Relaxed structures from a DFT study of an adlayer of CO on Ni/Si-terminated NiSi(111)

They can include metastable forms and reference structures, such as a clean host or a free molecule. Learned potentials proposed many of the starting structures, and made any amorphous part.

A slab (C6Ni42O6Si48), relaxed in rev-vdW-DF2 with the first 51 atoms held:
102
Lattice="12.2077 0 0 -3.6401 9.4845 0 0 0 25" pbc="T T F"
Si 10.925 0.632 6
Si 5.643 3.794 6
Si 0.36 6.955 6
Ni 10.224 2.833 6.214
Ni 4.942 5.995 6.214
Ni -0.341 9.156 6.214
Si 5.426 0.475 6.349
Si 0.144 3.637 6.349
Si 7.069 6.798 6.349
Si 1.746 1.488 6.425
Si 8.671 4.65 6.425
Si 3.389 7.811 6.425
Ni 3.874 2.291 6.56
Ni -1.409 5.453 6.56
Ni 5.516 8.614 6.56
Si 8.455 1.331 6.774
Si 3.172 4.492 6.774
Si -2.11 7.654 6.774
Ni 6.365 2.25 7.511
Ni 1.083 5.412 7.511
Ni 8.008 8.573 7.511
Ni -0.119 1.743 7.78
Ni 6.806 4.905 7.78
Ni 1.523 8.066 7.78
Si 9.998 2.662 8.517
Si 4.716 5.824 8.517
Si -0.567 8.985 8.517
Ni 2.372 1.702 8.731
Ni 9.297 4.863 8.731
Ni 4.015 8.025 8.731
Si 6.102 0.357 8.942
Si 4.499 2.505 8.866
Si 0.82 3.518 8.942
Si -0.783 5.667 8.866
Si 7.745 6.68 8.942
Si 6.142 8.828 8.866
Ni 8.229 1.16 9.077
Ni 2.947 4.321 9.077
Ni -2.336 7.483 9.077
Si 0.603 0.2 9.291
Si 7.528 3.361 9.291
Si 2.246 6.522 9.291
Ni 10.721 1.119 10.028
Ni 5.438 4.28 10.028
Ni 0.156 7.441 10.028
Ni 4.236 0.612 10.296
Ni -1.046 3.773 10.296
Ni 5.879 6.934 10.296
Si 2.147 1.531 11.033
Si 9.072 4.692 11.033
Si 3.789 7.854 11.033
Si 5.194 2.407 11.306
Ni 1.402 3.736 11.326
Ni 8.331 6.893 11.278
Ni 6.672 0.574 11.377
Si 8.864 1.377 11.42
Si 3.578 4.534 11.402
Si -0.118 5.56 11.434
Si -1.7 7.693 11.4
Si 6.793 8.732 11.379
Ni 7.336 3.168 11.542
Ni 2.025 6.297 11.538
Ni -3.244 9.472 11.544
Si -0.309 2.192 11.869
Si 6.571 5.395 11.879
Si 1.323 8.502 11.902
Ni 3.349 2.582 12.619
Ni 9.796 3.141 12.616
Ni -0.722 9.464 12.574
Ni 4.419 6.253 12.736
Ni 4.942 8.989 12.72
Ni -2.006 5.789 12.779
Ni 5.772 2.372 13.477
Ni 7.422 8.777 13.545
Si 8.206 6.612 13.635
Ni 0.428 5.658 13.691
Si 1.22 3.452 13.758
Si 7.61 3.538 13.796
Si 2.452 6.673 13.795
Si 6.534 0.277 13.905
Si -1.107 7.539 13.945
Si -2.658 9.426 13.87
Si 4.293 4.211 13.955
Ni -0.353 1.788 14.181
Si 9.59 1.121 14.329
Si 4.009 1.171 14.281
Si -1.241 4.211 14.27
Ni 6.28 5.276 14.306
Si 5.669 7.499 14.273
Ni 1.009 8.389 14.337
C 9.109 2.938 14.637
C 2.853 3.174 14.604
C 4.515 9.444 14.771
O 3.162 2.083 15.464
O 9.881 3.761 15.505
O 4.843 8.289 15.537
C -0.109 1.861 15.952
C 6.399 5.252 16.088
C 1.038 8.406 16.123
O 0.115 1.875 17.078
O 6.522 5.201 17.228
O 1.094 8.38 17.269

A slab (C6Ni42O6Si48), relaxed in rev-vdW-DF2 with the first 51 atoms held:
102
Lattice="12.2077 0 0 -3.6401 9.4845 0 0 0 25" pbc="T T F"
Si 10.925 0.632 6
Si 5.643 3.794 6
Si 0.36 6.955 6
Ni 10.224 2.833 6.214
Ni 4.942 5.995 6.214
Ni -0.341 9.156 6.214
Si 5.426 0.475 6.349
Si 0.144 3.637 6.349
Si 7.069 6.798 6.349
Si 1.746 1.488 6.425
Si 8.671 4.65 6.425
Si 3.389 7.811 6.425
Ni 3.874 2.291 6.56
Ni -1.409 5.453 6.56
Ni 5.516 8.614 6.56
Si 8.455 1.331 6.774
Si 3.172 4.492 6.774
Si -2.11 7.654 6.774
Ni 6.365 2.25 7.511
Ni 1.083 5.412 7.511
Ni 8.008 8.573 7.511
Ni -0.119 1.743 7.78
Ni 6.806 4.905 7.78
Ni 1.523 8.066 7.78
Si 9.998 2.662 8.517
Si 4.716 5.824 8.517
Si -0.567 8.985 8.517
Ni 2.372 1.702 8.731
Ni 9.297 4.863 8.731
Ni 4.015 8.025 8.731
Si 6.102 0.357 8.942
Si 4.499 2.505 8.866
Si 0.82 3.518 8.942
Si -0.783 5.667 8.866
Si 7.745 6.68 8.942
Si 6.142 8.828 8.866
Ni 8.229 1.16 9.077
Ni 2.947 4.321 9.077
Ni -2.336 7.483 9.077
Si 0.603 0.2 9.291
Si 7.528 3.361 9.291
Si 2.246 6.522 9.291
Ni 10.721 1.119 10.028
Ni 5.438 4.28 10.028
Ni 0.156 7.441 10.028
Ni 4.236 0.612 10.296
Ni -1.046 3.773 10.296
Ni 5.879 6.934 10.296
Si 2.147 1.531 11.033
Si 9.072 4.692 11.033
Si 3.789 7.854 11.033
Ni 6.693 0.577 11.35
Si -0.094 5.57 11.345
Si 8.883 1.388 11.418
Si 5.196 2.401 11.408
Ni 1.393 3.755 11.379
Si 3.585 4.532 11.415
Ni 8.323 6.899 11.374
Si -1.701 7.681 11.419
Si 6.85 8.733 11.35
Ni 2.053 6.328 11.514
Ni -3.215 9.477 11.528
Ni 7.317 3.15 11.566
Si -0.313 2.195 11.835
Si 6.571 5.378 11.884
Si 1.289 8.508 11.871
Ni 4.985 8.902 12.641
Ni 3.348 2.585 12.691
Ni 9.745 3.123 12.736
Ni -1.951 5.711 12.681
Ni 4.482 6.277 12.729
Ni -0.826 9.407 12.735
Ni 0.547 5.595 13.504
Ni 7.488 8.851 13.546
Si 6.538 0.17 13.689
Ni 5.917 2.454 13.74
Si 7.854 3.81 13.686
Si 0.902 0.383 13.849
Si 2.506 6.609 13.785
Si 8.194 6.69 13.831
Si 1.217 3.442 13.9
Si 9.591 1.102 13.989
Si 4.272 4.295 13.989
Si -0.952 7.379 13.957
Ni -0.577 2.021 14.104
Si 3.952 1.151 14.309
Si 5.707 7.577 14.314
Ni 1.068 8.387 14.33
Si -1.185 4.291 14.373
Ni 6.303 5.338 14.38
C 8.146 0.051 14.615
C 2.894 3.191 14.68
C -2.378 6.356 14.665
O 3.242 2.107 15.538
C 6.338 2.296 15.459
O 10.149 5.279 15.511
O 4.849 8.476 15.497
C 1.176 8.32 16.117
C 6.315 5.356 16.167
O 6.533 2.181 16.59
O 6.367 5.386 17.312
O 1.298 8.263 17.256

A slab (C8Ni42O8Si48), relaxed in rev-vdW-DF2 with the first 51 atoms held:
106
Lattice="12.2077 0 0 -3.6401 9.4845 0 0 0 25" pbc="T T F"
Si 10.925 0.632 6
Si 5.643 3.794 6
Si 0.36 6.955 6
Ni 10.224 2.833 6.214
Ni 4.942 5.995 6.214
Ni -0.341 9.156 6.214
Si 5.426 0.475 6.349
Si 0.144 3.637 6.349
Si 7.069 6.798 6.349
Si 1.746 1.488 6.425
Si 8.671 4.65 6.425
Si 3.389 7.811 6.425
Ni 3.874 2.291 6.56
Ni -1.409 5.453 6.56
Ni 5.516 8.614 6.56
Si 8.455 1.331 6.774
Si 3.172 4.492 6.774
Si -2.11 7.654 6.774
Ni 6.365 2.25 7.511
Ni 1.083 5.412 7.511
Ni 8.008 8.573 7.511
Ni -0.119 1.743 7.78
Ni 6.806 4.905 7.78
Ni 1.523 8.066 7.78
Si 9.998 2.662 8.517
Si 4.716 5.824 8.517
Si -0.567 8.985 8.517
Ni 2.372 1.702 8.731
Ni 9.297 4.863 8.731
Ni 4.015 8.025 8.731
Si 6.102 0.357 8.942
Si 4.499 2.505 8.866
Si 0.82 3.518 8.942
Si -0.783 5.667 8.866
Si 7.745 6.68 8.942
Si 6.142 8.828 8.866
Ni 8.229 1.16 9.077
Ni 2.947 4.321 9.077
Ni -2.336 7.483 9.077
Si 0.603 0.2 9.291
Si 7.528 3.361 9.291
Si 2.246 6.522 9.291
Ni 10.721 1.119 10.028
Ni 5.438 4.28 10.028
Ni 0.156 7.441 10.028
Ni 4.236 0.612 10.296
Ni -1.046 3.773 10.296
Ni 5.879 6.934 10.296
Si 2.147 1.531 11.033
Si 9.072 4.692 11.033
Si 3.789 7.854 11.033
Ni 8.35 6.883 11.248
Ni 6.7 0.594 11.327
Ni 1.388 3.75 11.341
Si 6.857 8.721 11.338
Si 8.858 1.395 11.37
Si 5.233 2.423 11.445
Si 3.576 4.55 11.397
Si -0.127 5.562 11.416
Si -1.701 7.688 11.418
Ni 2.018 6.322 11.532
Ni -3.215 9.479 11.54
Ni 7.353 3.209 11.643
Si -0.285 2.207 11.863
Si 6.55 5.405 11.883
Si 1.324 8.528 11.868
Ni 9.818 3.099 12.62
Ni 4.985 8.905 12.613
Ni -0.765 9.462 12.602
Ni 3.329 2.608 12.652
Ni 4.427 6.296 12.736
Ni -2.031 5.745 12.796
Ni 7.49 8.818 13.519
Ni 0.442 5.659 13.64
Si 8.182 6.641 13.587
Si 6.55 0.255 13.686
Si 0.952 0.323 13.844
Ni 5.999 2.562 13.806
Si 1.21 3.496 13.822
Si 2.456 6.647 13.798
Si 9.598 1.103 13.874
Si 8.106 3.944 13.899
Si -1.007 7.474 13.937
Si 4.263 4.291 13.957
Si 3.991 1.197 14.252
Ni -0.561 1.996 14.258
Ni 6.264 5.337 14.308
Si 5.708 7.582 14.285
Ni 1.076 8.46 14.293
Si -1.266 4.282 14.381
C 8.17 0.084 14.581
C 2.868 3.2 14.623
C -2.156 8.419 15.233
O 3.209 2.108 15.477
C 6.346 2.369 15.541
O 4.881 8.518 15.469
C 9.348 4.21 15.564
C -0.527 1.871 16.05
C 6.199 5.442 16.1
C 1.161 8.403 16.086
O -2.334 8.369 16.412
O 6.494 2.218 16.674
O 9.078 4.273 16.718
O -0.466 1.776 17.19
O 6.109 5.521 17.241
O 1.271 8.356 17.226

A slab (C8Ni42O8Si48), relaxed in rev-vdW-DF2 with the first 51 atoms held:
106
Lattice="12.2077 0 0 -3.6401 9.4845 0 0 0 25" pbc="T T F"
Si 10.925 0.632 6
Si 5.643 3.794 6
Si 0.36 6.955 6
Ni 10.224 2.833 6.214
Ni 4.942 5.995 6.214
Ni -0.341 9.156 6.214
Si 5.426 0.475 6.349
Si 0.144 3.637 6.349
Si 7.069 6.798 6.349
Si 1.746 1.488 6.425
Si 8.671 4.65 6.425
Si 3.389 7.811 6.425
Ni 3.874 2.291 6.56
Ni -1.409 5.453 6.56
Ni 5.516 8.614 6.56
Si 8.455 1.331 6.774
Si 3.172 4.492 6.774
Si -2.11 7.654 6.774
Ni 6.365 2.25 7.511
Ni 1.083 5.412 7.511
Ni 8.008 8.573 7.511
Ni -0.119 1.743 7.78
Ni 6.806 4.905 7.78
Ni 1.523 8.066 7.78
Si 9.998 2.662 8.517
Si 4.716 5.824 8.517
Si -0.567 8.985 8.517
Ni 2.372 1.702 8.731
Ni 9.297 4.863 8.731
Ni 4.015 8.025 8.731
Si 6.102 0.357 8.942
Si 4.499 2.505 8.866
Si 0.82 3.518 8.942
Si -0.783 5.667 8.866
Si 7.745 6.68 8.942
Si 6.142 8.828 8.866
Ni 8.229 1.16 9.077
Ni 2.947 4.321 9.077
Ni -2.336 7.483 9.077
Si 0.603 0.2 9.291
Si 7.528 3.361 9.291
Si 2.246 6.522 9.291
Ni 10.721 1.119 10.028
Ni 5.438 4.28 10.028
Ni 0.156 7.441 10.028
Ni 4.236 0.612 10.296
Ni -1.046 3.773 10.296
Ni 5.879 6.934 10.296
Si 2.147 1.531 11.033
Si 9.072 4.692 11.033
Si 3.789 7.854 11.033
Ni 6.677 0.589 11.345
Ni 1.411 3.733 11.299
Ni 8.348 6.886 11.267
Si 8.843 1.36 11.371
Si 5.211 2.418 11.354
Si 3.58 4.574 11.386
Si -1.691 7.703 11.419
Si 6.842 8.722 11.351
Ni 0.421 0 11.545
Si -0.117 5.544 11.496
Ni 7.346 3.202 11.557
Ni 2 6.313 11.571
Si -0.324 2.208 11.841
Si 6.57 5.394 11.893
Si 1.323 8.548 11.895
Ni 2.888 0.008 12.621
Ni 3.341 2.619 12.62
Ni 9.748 3.086 12.602
Ni 4.957 8.909 12.646
Ni -1.992 5.779 12.825
Ni 4.435 6.3 12.754
Ni 7.497 8.781 13.517
Ni 5.867 2.564 13.561
Si 8.179 6.581 13.615
Si 1.213 3.445 13.676
Si 2.496 6.886 13.736
Si 0.933 0.37 13.822
Si 6.552 0.403 13.826
Si 9.616 1.071 13.9
Si 7.884 3.568 13.924
Si 4.273 4.285 13.936
Ni 0.431 5.685 13.967
Si -1.045 7.548 13.951
Ni -0.573 2.055 14.246
Si 4.062 1.286 14.286
Ni 6.291 5.263 14.307
Si 5.724 7.549 14.3
Ni 1.045 8.537 14.342
Si -1.523 4.238 14.365
C 8.19 0.076 14.643
C 2.833 3.247 14.578
C -2.215 8.491 15.223
O 3.163 2.177 15.454
O 4.894 8.482 15.493
C 9.195 4.016 15.612
C 0.763 5.469 15.703
C -0.46 1.966 16.037
C 6.213 5.31 16.101
C 1.062 8.582 16.134
O -2.395 8.442 16.405
O 8.925 3.996 16.762
O 1.007 5.305 16.817
O -0.351 1.913 17.176
O 6.121 5.331 17.243
O 1.128 8.614 17.278

A slab (C8Ni42O8Si48), relaxed in rev-vdW-DF2 with the first 51 atoms held:
106
Lattice="12.2077 0 0 -3.6401 9.4845 0 0 0 25" pbc="T T F"
Si 10.925 0.632 6
Si 5.643 3.794 6
Si 0.36 6.955 6
Ni 10.224 2.833 6.214
Ni 4.942 5.995 6.214
Ni -0.341 9.156 6.214
Si 5.426 0.475 6.349
Si 0.144 3.637 6.349
Si 7.069 6.798 6.349
Si 1.746 1.488 6.425
Si 8.671 4.65 6.425
Si 3.389 7.811 6.425
Ni 3.874 2.291 6.56
Ni -1.409 5.453 6.56
Ni 5.516 8.614 6.56
Si 8.455 1.331 6.774
Si 3.172 4.492 6.774
Si -2.11 7.654 6.774
Ni 6.365 2.25 7.511
Ni 1.083 5.412 7.511
Ni 8.008 8.573 7.511
Ni -0.119 1.743 7.78
Ni 6.806 4.905 7.78
Ni 1.523 8.066 7.78
Si 9.998 2.662 8.517
Si 4.716 5.824 8.517
Si -0.567 8.985 8.517
Ni 2.372 1.702 8.731
Ni 9.297 4.863 8.731
Ni 4.015 8.025 8.731
Si 6.102 0.357 8.942
Si 4.499 2.505 8.866
Si 0.82 3.518 8.942
Si -0.783 5.667 8.866
Si 7.745 6.68 8.942
Si 6.142 8.828 8.866
Ni 8.229 1.16 9.077
Ni 2.947 4.321 9.077
Ni -2.336 7.483 9.077
Si 0.603 0.2 9.291
Si 7.528 3.361 9.291
Si 2.246 6.522 9.291
Ni 10.721 1.119 10.028
Ni 5.438 4.28 10.028
Ni 0.156 7.441 10.028
Ni 4.236 0.612 10.296
Ni -1.046 3.773 10.296
Ni 5.879 6.934 10.296
Si 2.147 1.531 11.033
Si 9.072 4.692 11.033
Si 3.789 7.854 11.033
Si -0.096 5.571 11.341
Si 6.844 8.736 11.323
Ni 6.701 0.576 11.355
Si 8.881 1.402 11.41
Si 5.207 2.4 11.401
Ni 1.393 3.75 11.358
Si 3.587 4.54 11.397
Ni 8.32 6.906 11.372
Si -1.71 7.704 11.404
Ni 0.408 0.013 11.517
Ni 7.317 3.158 11.569
Ni 2.062 6.331 11.55
Si -0.309 2.207 11.905
Si 6.57 5.384 11.886
Si 1.276 8.533 11.855
Ni 4.996 8.904 12.632
Ni 3.343 2.579 12.657
Ni -1.956 5.751 12.674
Ni -0.815 9.425 12.725
Ni 9.79 3.119 12.757
Ni 4.448 6.279 12.761
Ni 0.539 5.655 13.523
Ni 7.472 8.799 13.497
Si 6.558 0.18 13.695
Si 7.88 3.799 13.689
Si 0.869 0.317 13.792
Ni 5.945 2.46 13.754
Si 1.22 3.495 13.805
Si 8.195 6.676 13.85
Si 9.602 1.093 13.938
Si 4.317 4.256 13.92
Si 2.529 6.651 13.921
Si -0.981 7.419 13.967
Si 3.96 1.184 14.297
Si -1.197 4.37 14.336
Si 5.704 7.57 14.314
Ni 1.064 8.419 14.333
Ni -0.572 2.06 14.351
Ni 6.308 5.324 14.376
C 8.168 0.056 14.62
C 2.88 3.22 14.614
C -2.385 6.382 14.697
O 3.203 2.153 15.5
C 6.37 2.284 15.47
O 10.169 5.289 15.529
O 4.869 8.484 15.508
C 2.639 5.946 15.685
C -0.491 1.975 16.139
C 1.025 8.488 16.12
C 6.295 5.348 16.165
O 6.558 2.167 16.603
O 2.629 5.728 16.817
O -0.384 1.891 17.278
O 6.335 5.375 17.311
O 1.042 8.525 17.267

A slab (C8Ni42O8Si48), relaxed in rev-vdW-DF2 with the first 51 atoms held:
106
Lattice="12.2077 0 0 -3.6401 9.4845 0 0 0 25" pbc="T T F"
Si 10.925 0.632 6
Si 5.643 3.794 6
Si 0.36 6.955 6
Ni 10.224 2.833 6.214
Ni 4.942 5.995 6.214
Ni -0.341 9.156 6.214
Si 5.426 0.475 6.349
Si 0.144 3.637 6.349
Si 7.069 6.798 6.349
Si 1.746 1.488 6.425
Si 8.671 4.65 6.425
Si 3.389 7.811 6.425
Ni 3.874 2.291 6.56
Ni -1.409 5.453 6.56
Ni 5.516 8.614 6.56
Si 8.455 1.331 6.774
Si 3.172 4.492 6.774
Si -2.11 7.654 6.774
Ni 6.365 2.25 7.511
Ni 1.083 5.412 7.511
Ni 8.008 8.573 7.511
Ni -0.119 1.743 7.78
Ni 6.806 4.905 7.78
Ni 1.523 8.066 7.78
Si 9.998 2.662 8.517
Si 4.716 5.824 8.517
Si -0.567 8.985 8.517
Ni 2.372 1.702 8.731
Ni 9.297 4.863 8.731
Ni 4.015 8.025 8.731
Si 6.102 0.357 8.942
Si 4.499 2.505 8.866
Si 0.82 3.518 8.942
Si -0.783 5.667 8.866
Si 7.745 6.68 8.942
Si 6.142 8.828 8.866
Ni 8.229 1.16 9.077
Ni 2.947 4.321 9.077
Ni -2.336 7.483 9.077
Si 0.603 0.2 9.291
Si 7.528 3.361 9.291
Si 2.246 6.522 9.291
Ni 10.721 1.119 10.028
Ni 5.438 4.28 10.028
Ni 0.156 7.441 10.028
Ni 4.236 0.612 10.296
Ni -1.046 3.773 10.296
Ni 5.879 6.934 10.296
Si 2.147 1.531 11.033
Si 9.072 4.692 11.033
Si 3.789 7.854 11.033
Si -0.091 5.574 11.335
Si 6.85 8.729 11.325
Ni 6.694 0.579 11.351
Si 8.87 1.406 11.401
Si 5.194 2.403 11.401
Ni 1.4 3.751 11.371
Si 3.59 4.548 11.415
Ni 8.324 6.902 11.351
Si -1.701 7.7 11.391
Ni 0.423 0.005 11.546
Ni 2.052 6.334 11.52
Ni 7.307 3.161 11.563
Si -0.319 2.222 11.887
Si 6.582 5.384 11.888
Si 1.279 8.518 11.872
Ni 4.998 8.902 12.633
Ni 3.353 2.596 12.684
Ni -1.96 5.742 12.651
Ni 4.491 6.286 12.737
Ni 9.789 3.124 12.758
Ni -0.858 9.417 12.755
Ni 0.56 5.619 13.499
Ni 7.469 8.848 13.522
Si 6.543 0.174 13.688
Ni 5.909 2.454 13.742
Si 7.859 3.78 13.687
Si 1.246 3.481 13.837
Si 2.521 6.637 13.787
Si 8.179 6.703 13.811
Si 9.572 1.114 13.926
Si -0.931 7.377 13.911
Si 0.892 0.314 13.952
Si 4.282 4.298 13.983
Si 3.942 1.164 14.306
Ni -0.585 2.063 14.341
Si -1.194 4.384 14.325
Si 5.71 7.581 14.32
Ni 1.067 8.403 14.333
Ni 6.319 5.338 14.38
C 8.154 0.067 14.613
C -2.385 6.402 14.645
C 2.887 3.201 14.67
O 3.211 2.116 15.536
C 6.316 2.297 15.463
O 10.152 5.323 15.498
O 4.868 8.502 15.502
C -2.611 9.046 15.712
C -0.667 2.101 16.128
C 1.144 8.339 16.122
C 6.359 5.359 16.167
O 6.509 2.178 16.594
O -2.61 8.87 16.851
O -0.672 2.095 17.276
O 6.434 5.389 17.312
O 1.246 8.285 17.263

A slab (C10Ni42O10Si48), relaxed in rev-vdW-DF2 with the first 51 atoms held:
110
Lattice="12.2077 0 0 -3.6401 9.4845 0 0 0 25" pbc="T T F"
Si 10.925 0.632 6
Si 5.643 3.794 6
Si 0.36 6.955 6
Ni 10.224 2.833 6.214
Ni 4.942 5.995 6.214
Ni -0.341 9.156 6.214
Si 5.426 0.475 6.349
Si 0.144 3.637 6.349
Si 7.069 6.798 6.349
Si 1.746 1.488 6.425
Si 8.671 4.65 6.425
Si 3.389 7.811 6.425
Ni 3.874 2.291 6.56
Ni -1.409 5.453 6.56
Ni 5.516 8.614 6.56
Si 8.455 1.331 6.774
Si 3.172 4.492 6.774
Si -2.11 7.654 6.774
Ni 6.365 2.25 7.511
Ni 1.083 5.412 7.511
Ni 8.008 8.573 7.511
Ni -0.119 1.743 7.78
Ni 6.806 4.905 7.78
Ni 1.523 8.066 7.78
Si 9.998 2.662 8.517
Si 4.716 5.824 8.517
Si -0.567 8.985 8.517
Ni 2.372 1.702 8.731
Ni 9.297 4.863 8.731
Ni 4.015 8.025 8.731
Si 6.102 0.357 8.942
Si 4.499 2.505 8.866
Si 0.82 3.518 8.942
Si -0.783 5.667 8.866
Si 7.745 6.68 8.942
Si 6.142 8.828 8.866
Ni 8.229 1.16 9.077
Ni 2.947 4.321 9.077
Ni -2.336 7.483 9.077
Si 0.603 0.2 9.291
Si 7.528 3.361 9.291
Si 2.246 6.522 9.291
Ni 10.721 1.119 10.028
Ni 5.438 4.28 10.028
Ni 0.156 7.441 10.028
Ni 4.236 0.612 10.296
Ni -1.046 3.773 10.296
Ni 5.879 6.934 10.296
Si 2.147 1.531 11.033
Si 9.072 4.692 11.033
Si 3.789 7.854 11.033
Ni 8.356 6.859 11.21
Ni 6.682 0.58 11.284
Ni 1.387 3.736 11.291
Si 8.84 1.386 11.352
Si 5.195 2.418 11.432
Si 3.559 4.554 11.372
Si -1.704 7.675 11.402
Si 6.859 8.705 11.434
Ni 2.039 6.329 11.46
Ni 7.304 3.207 11.634
Si -0.07 5.539 11.58
Ni -3.248 9.472 11.623
Si -0.3 2.231 11.871
Si 6.502 5.418 11.89
Si 1.31 8.513 11.876
Ni 9.747 3.111 12.604
Ni 4.967 8.924 12.635
Ni -0.792 9.463 12.581
Ni 3.308 2.646 12.654
Ni -1.996 5.78 12.837
Ni 4.3 6.294 12.759
Si 8.157 6.61 13.523
Si 6.463 0.34 13.61
Si 2.213 6.617 13.706
Ni 5.878 2.595 13.814
Si 1.148 3.623 13.762
Si 0.945 0.442 13.874
Si 9.517 1.153 13.89
Si 7.91 3.831 13.869
Ni 7.419 8.825 13.866
Si 4.193 4.331 13.982
Si -1.093 7.555 13.986
Si 3.884 1.23 14.266
Ni -0.613 2.095 14.254
Ni 6.203 5.425 14.31
Si 5.368 7.571 14.332
Ni 1.034 8.536 14.288
Si -1.546 4.239 14.42
Ni 0.203 5.704 14.422
C 8.05 0.143 14.553
C 2.781 3.247 14.603
C -2.017 8.697 15.289
O 3.084 2.153 15.47
O 4.612 8.579 15.494
C 6.193 2.39 15.555
C 9.103 4.125 15.568
C 7.379 8.599 15.639
C -0.453 2.111 16.044
C 6.141 5.486 16.105
C 1.284 8.598 16.061
C 0.228 5.635 16.21
O -1.984 8.731 16.486
O 6.346 2.221 16.684
O 8.792 4.18 16.714
O 7.407 8.451 16.78
O -0.292 2.148 17.178
O 6.026 5.545 17.245
O 1.507 8.644 17.184
O 0.338 5.532 17.349

A slab (C10Ni42O10Si48), relaxed in rev-vdW-DF2 with the first 51 atoms held:
110
Lattice="12.2077 0 0 -3.6401 9.4845 0 0 0 25" pbc="T T F"
Si 10.925 0.632 6
Si 5.643 3.794 6
Si 0.36 6.955 6
Ni 10.224 2.833 6.214
Ni 4.942 5.995 6.214
Ni -0.341 9.156 6.214
Si 5.426 0.475 6.349
Si 0.144 3.637 6.349
Si 7.069 6.798 6.349
Si 1.746 1.488 6.425
Si 8.671 4.65 6.425
Si 3.389 7.811 6.425
Ni 3.874 2.291 6.56
Ni -1.409 5.453 6.56
Ni 5.516 8.614 6.56
Si 8.455 1.331 6.774
Si 3.172 4.492 6.774
Si -2.11 7.654 6.774
Ni 6.365 2.25 7.511
Ni 1.083 5.412 7.511
Ni 8.008 8.573 7.511
Ni -0.119 1.743 7.78
Ni 6.806 4.905 7.78
Ni 1.523 8.066 7.78
Si 9.998 2.662 8.517
Si 4.716 5.824 8.517
Si -0.567 8.985 8.517
Ni 2.372 1.702 8.731
Ni 9.297 4.863 8.731
Ni 4.015 8.025 8.731
Si 6.102 0.357 8.942
Si 4.499 2.505 8.866
Si 0.82 3.518 8.942
Si -0.783 5.667 8.866
Si 7.745 6.68 8.942
Si 6.142 8.828 8.866
Ni 8.229 1.16 9.077
Ni 2.947 4.321 9.077
Ni -2.336 7.483 9.077
Si 0.603 0.2 9.291
Si 7.528 3.361 9.291
Si 2.246 6.522 9.291
Ni 10.721 1.119 10.028
Ni 5.438 4.28 10.028
Ni 0.156 7.441 10.028
Ni 4.236 0.612 10.296
Ni -1.046 3.773 10.296
Ni 5.879 6.934 10.296
Si 2.147 1.531 11.033
Si 9.072 4.692 11.033
Si 3.789 7.854 11.033
Ni 8.364 6.869 11.203
Ni 6.69 0.589 11.277
Ni 1.392 3.732 11.275
Si 8.848 1.387 11.351
Si 5.211 2.423 11.432
Si 3.566 4.56 11.368
Si -1.701 7.696 11.397
Si 6.865 8.705 11.429
Si -0.114 5.543 11.517
Ni 2.001 6.318 11.535
Ni 7.32 3.21 11.634
Ni -3.246 9.476 11.62
Si -0.312 2.217 11.847
Si 6.539 5.421 11.876
Si 1.316 8.54 11.866
Ni 2.869 0 12.58
Ni 3.317 2.644 12.634
Ni 9.764 3.111 12.599
Ni 4.98 8.93 12.634
Ni 4.375 6.309 12.715
Ni -2.002 5.79 12.824
Si 8.178 6.629 13.518
Si 6.503 0.374 13.61
Si 1.192 3.51 13.677
Si 2.414 6.814 13.737
Ni 5.941 2.626 13.826
Si 0.983 0.429 13.882
Si 9.544 1.158 13.884
Si 7.975 3.865 13.88
Si 4.242 4.335 13.94
Si -1.044 7.562 13.943
Ni 7.452 8.839 13.869
Ni 0.361 5.697 14.066
Si 3.937 1.271 14.261
Ni -0.582 2.088 14.252
Ni 6.247 5.429 14.306
Si 5.419 7.578 14.326
Ni 1.069 8.59 14.293
Si -1.473 4.254 14.369
C 8.085 0.153 14.558
C 2.817 3.275 14.575
C -1.969 8.664 15.285
O 3.128 2.197 15.46
O 4.647 8.582 15.488
C 6.273 2.416 15.564
C 9.195 4.194 15.561
C 7.414 8.619 15.643
C 0.632 5.554 15.823
C -0.447 2.121 16.046
C 6.168 5.496 16.1
C 1.236 8.627 16.077
O -1.94 8.683 16.482
O 6.432 2.247 16.692
O 8.9 4.294 16.707
O 7.443 8.473 16.785
O 0.866 5.404 16.94
O -0.302 2.171 17.182
O 6.046 5.552 17.239
O 1.423 8.676 17.206
